Relaxed crystal structures

MgHfSe3 (R-3), relaxed in r2SCAN+rVV10:
{"group": "R-3", "cell": {"a": 6.685, "c": 18.342}, "sites": [["Mg", "6c", 0, 0, 0.3492], ["Hf", "6c", 0, 0, 0.1603], ["Se", "18f", 0.3223, 0.0131, 0.2503]]}

Mg2Hf3Se8 (P213), relaxed in r2SCAN+rVV10:
{"group": "P2_13", "cell": {"a": 10.956}, "sites": [["Mg", "4a", -0.0002, -0.0002, -0.0002], ["Mg", "4a", 0.6198, 0.6198, 0.6198], ["Hf", "12b", 0.117, 0.3784, 0.8848], ["Se", "4a", 0.8659, 0.8659, 0.8659], ["Se", "12b", 0.135, 0.8662, 0.1308], ["Se", "4a", 0.3781, 0.3781, 0.3781], ["Se", "12b", 0.3791, 0.1208, 0.1302]]}

Mg2Ti3Se8 (P213), relaxed in r2SCAN+rVV10:
{"group": "P2_13", "cell": {"a": 10.668}, "sites": [["Mg", "4a", 0.0014, 0.0014, 0.0014], ["Mg", "4a", 0.6229, 0.6229, 0.6229], ["Ti", "12b", 0.1144, 0.385, 0.8817], ["Se", "4a", 0.8653, 0.8653, 0.8653], ["Se", "12b", 0.1444, 0.862, 0.1249], ["Se", "4a", 0.3767, 0.3767, 0.3767], ["Se", "12b", 0.3808, 0.1127, 0.1348]]}

Mg2Ti3Se8 (P213), relaxed in r2SCAN:
{"group": "P2_13", "cell": {"a": 10.729}, "sites": [["Mg", "4a", 0.0014, 0.0014, 0.0014], ["Mg", "4a", 0.6235, 0.6235, 0.6235], ["Ti", "12b", 0.1146, 0.3852, 0.8814], ["Se", "4a", 0.8652, 0.8652, 0.8652], ["Se", "12b", 0.145, 0.8621, 0.1246], ["Se", "4a", 0.3774, 0.3774, 0.3774], ["Se", "12b", 0.3822, 0.1112, 0.1338]]}

Mg2Sn3Se8 (P213), relaxed in r2SCAN+rVV10:
{"group": "P2_13", "cell": {"a": 11.045}, "sites": [["Mg", "4a", -0.001, -0.001, -0.001], ["Mg", "4a", 0.6191, 0.6191, 0.6191], ["Sn", "12b", 0.1181, 0.378, 0.8857], ["Se", "4a", 0.8647, 0.8647, 0.8647], ["Se", "12b", 0.1331, 0.867, 0.1336], ["Se", "4a", 0.3764, 0.3764, 0.3764], ["Se", "12b", 0.3779, 0.1242, 0.1282]]}

Mg2Sn3Se7S (P213), relaxed in r2SCAN+rVV10:
{"group": "P2_13", "cell": {"a": 10.954}, "sites": [["Mg", "4a", -0.0102, -0.0102, -0.0102], ["Mg", "4a", 0.6181, 0.6181, 0.6181], ["Sn", "12b", 0.1192, 0.3783, 0.8827], ["S", "4a", 0.8609, 0.8609, 0.8609], ["Se", "12b", 0.1313, 0.8679, 0.1325], ["Se", "4a", 0.3742, 0.3742, 0.3742], ["Se", "12b", 0.3782, 0.1236, 0.1307]]}

Mg2Sn3Se5S3 (P213), relaxed in r2SCAN+rVV10:
{"group": "P2_13", "cell": {"a": 10.778}, "sites": [["Mg", "4a", 0.0081, 0.0081, 0.0081], ["Mg", "4a", 0.6246, 0.6246, 0.6246], ["Sn", "12b", 0.1204, 0.3748, 0.8865], ["Se", "4a", 0.8676, 0.8676, 0.8676], ["S", "12b", 0.1355, 0.8663, 0.1344], ["Se", "4a", 0.3747, 0.3747, 0.3747], ["Se", "12b", 0.3739, 0.1288, 0.1295]]}

Mg2Sn3Se6S2 (P213), relaxed in r2SCAN+rVV10:
{"group": "P2_13", "cell": {"a": 10.917}, "sites": [["Mg", "4a", -0.0103, -0.0103, -0.0103], ["Mg", "4a", 0.6191, 0.6191, 0.6191], ["Sn", "12b", 0.1187, 0.3801, 0.8834], ["S", "4a", 0.8611, 0.8611, 0.8611], ["Se", "12b", 0.1317, 0.8667, 0.1308], ["S", "4a", 0.3818, 0.3818, 0.3818], ["Se", "12b", 0.3777, 0.1245, 0.131]]}

Mg2TiSn2Se8 (P212121), relaxed in r2SCAN:
{"group": "P2_12_12_1", "cell": {"a": 10.949, "b": 11.022, "c": 11.007}, "sites": [["Mg", "4a", -0.0018, -0.0027, 0.0004], ["Mg", "4a", 0.6208, 0.6286, 0.6136], ["Ti", "4a", 0.1161, 0.3765, 0.897], ["Sn", "4a", 0.877, 0.1167, 0.3807], ["Sn", "4a", 0.3826, 0.8847, 0.1233], ["Se", "4a", 0.869, 0.8675, 0.8552], ["Se", "4a", 0.134, 0.8664, 0.1373], ["Se", "4a", 0.1275, 0.1416, 0.8709], ["Se", "4a", 0.8581, 0.1255, 0.1337], ["Se", "4a", 0.3712, 0.3869, 0.3741], ["Se", "4a", 0.3886, 0.1249, 0.1333], ["Se", "4a", 0.1327, 0.3683, 0.1154], ["Se", "4a", 0.1184, 0.119, 0.3815]]}

Mg2ZrSn2Se8 (P212121), relaxed in r2SCAN:
{"group": "P2_12_12_1", "cell": {"a": 11.013, "b": 11.139, "c": 11.153}, "sites": [["Mg", "4a", -0.0019, -0.0038, 0.0004], ["Mg", "4a", 0.6214, 0.624, 0.6179], ["Zr", "4a", 0.1171, 0.3749, 0.897], ["Sn", "4a", 0.8803, 0.1179, 0.3803], ["Sn", "4a", 0.3794, 0.886, 0.1183], ["Se", "4a", 0.8659, 0.8653, 0.8608], ["Se", "4a", 0.1335, 0.8657, 0.1364], ["Se", "4a", 0.1277, 0.133, 0.8657], ["Se", "4a", 0.8663, 0.1299, 0.1346], ["Se", "4a", 0.3756, 0.3795, 0.3764], ["Se", "4a", 0.3782, 0.1234, 0.1273], ["Se", "4a", 0.1308, 0.3747, 0.1267], ["Se", "4a", 0.1201, 0.1216, 0.3802]]}

Mg2HfSn2Se8 (P212121), relaxed in r2SCAN+rVV10:
{"group": "P2_12_12_1", "cell": {"a": 10.943, "b": 11.051, "c": 11.056}, "sites": [["Mg", "4a", -0.0011, -0.0038, -0.0002], ["Mg", "4a", 0.6207, 0.6251, 0.6161], ["Hf", "4a", 0.117, 0.3773, 0.8937], ["Sn", "4a", 0.8815, 0.1161, 0.3799], ["Sn", "4a", 0.3784, 0.8866, 0.1196], ["Se", "4a", 0.866, 0.866, 0.86], ["Se", "4a", 0.1322, 0.8653, 0.1373], ["Se", "4a", 0.1284, 0.1353, 0.8675], ["Se", "4a", 0.8649, 0.1285, 0.1338], ["Se", "4a", 0.3749, 0.3788, 0.3748], ["Se", "4a", 0.3784, 0.1253, 0.1304], ["Se", "4a", 0.1314, 0.3724, 0.1247], ["Se", "4a", 0.1223, 0.122, 0.3798]]}

Mg2HfSn2Se8 (P21), relaxed in r2SCAN+rVV10:
{"group": "P2_1", "cell": {"a": 11.02, "b": 11.007, "c": 11.018, "beta": 90.08}, "sites": [["Mg", "2a", -0.0042, -0.0048, 0.7496], ["Mg", "2a", 0.5015, 0, 0.253], ["Mg", "2a", 0.622, 0.6204, 0.3695], ["Mg", "2a", 0.8802, 0.3802, 0.8663], ["Hf", "2a", 0.1137, 0.3753, 0.6345], ["Hf", "2a", 0.1183, 0.1125, 0.3717], ["Sn", "2a", 0.3826, 0.6219, 0.1362], ["Sn", "2a", 0.885, 0.1181, 0.1289], ["Sn", "2a", 0.6128, 0.8821, 0.6282], ["Sn", "2a", 0.3774, 0.8857, 0.8685], ["Se", "2a", 0.8645, 0.863, 0.6135], ["Se", "2a", 0.6351, 0.1337, 0.1157], ["Se", "2a", 0.1319, 0.8662, 0.8856], ["Se", "2a", 0.3627, 0.1324, 0.3816], ["Se", "2a", 0.1265, 0.1337, 0.6196], ["Se", "2a", 0.3667, 0.8674, 0.118], ["Se", "2a", 0.8659, 0.1337, 0.8819], ["Se", "2a", 0.638, 0.8678, 0.3842], ["Se", "2a", 0.3769, 0.3753, 0.1261], ["Se", "2a", 0.1217, 0.6204, 0.6236], ["Se", "2a", 0.3768, 0.1249, 0.8788], ["Se", "2a", 0.1226, 0.8784, 0.3844], ["Se", "2a", 0.1289, 0.3767, 0.8704], ["Se", "2a", 0.3743, 0.623, 0.3748], ["Se", "2a", 0.1234, 0.1263, 0.132], ["Se", "2a", 0.3737, 0.8729, 0.628]]}

Mg2HfSn2Se8 (P43), relaxed in r2SCAN+rVV10:
{"group": "P4_3", "cell": {"a": 11.101, "c": 11.124}, "sites": [["Mg", "4a", 0.0071, 0.2481, 0], ["Mg", "4a", 0.2526, 0.4896, 0.7653], ["Hf", "4a", 0.1186, 0.8667, 0.8759], ["Sn", "4a", 0.1138, 0.6072, 0.1409], ["Sn", "4a", 0.3608, 0.6229, 0.4028], ["Se", "4a", 0.1088, 0.8584, 0.1262], ["Se", "4a", 0.1173, 0.8805, 0.6444], ["Se", "4a", 0.1206, 0.36, 0.6314], ["Se", "4a", 0.1241, 0.6057, 0.3834], ["Se", "4a", 0.1313, 0.6337, 0.8978], ["Se", "4a", 0.1339, 0.3704, 0.1491], ["Se", "4a", 0.3615, 0.6107, 0.1537], ["Se", "4a", 0.3666, 0.38, 0.3888]]}

Mg2HfSn2Se8 (C2/m), relaxed in r2SCAN+rVV10:
{"group": "C2/m", "cell": {"a": 13.291, "b": 7.655, "c": 7.698, "beta": 124.51}, "sites": [["Mg", "2a", 0, 0, 0], ["Mg", "2d", 0, 0.5, 0.5], ["Hf", "2b", 0, 0.5, 0], ["Sn", "4e", 0.25, 0.25, 0], ["Se", "4i", 0.2534, 0, 0.7516], ["Se", "4i", 0.2494, 0, 0.2442], ["Se", "8j", -0.0014, 0.2524, 0.2456]]}
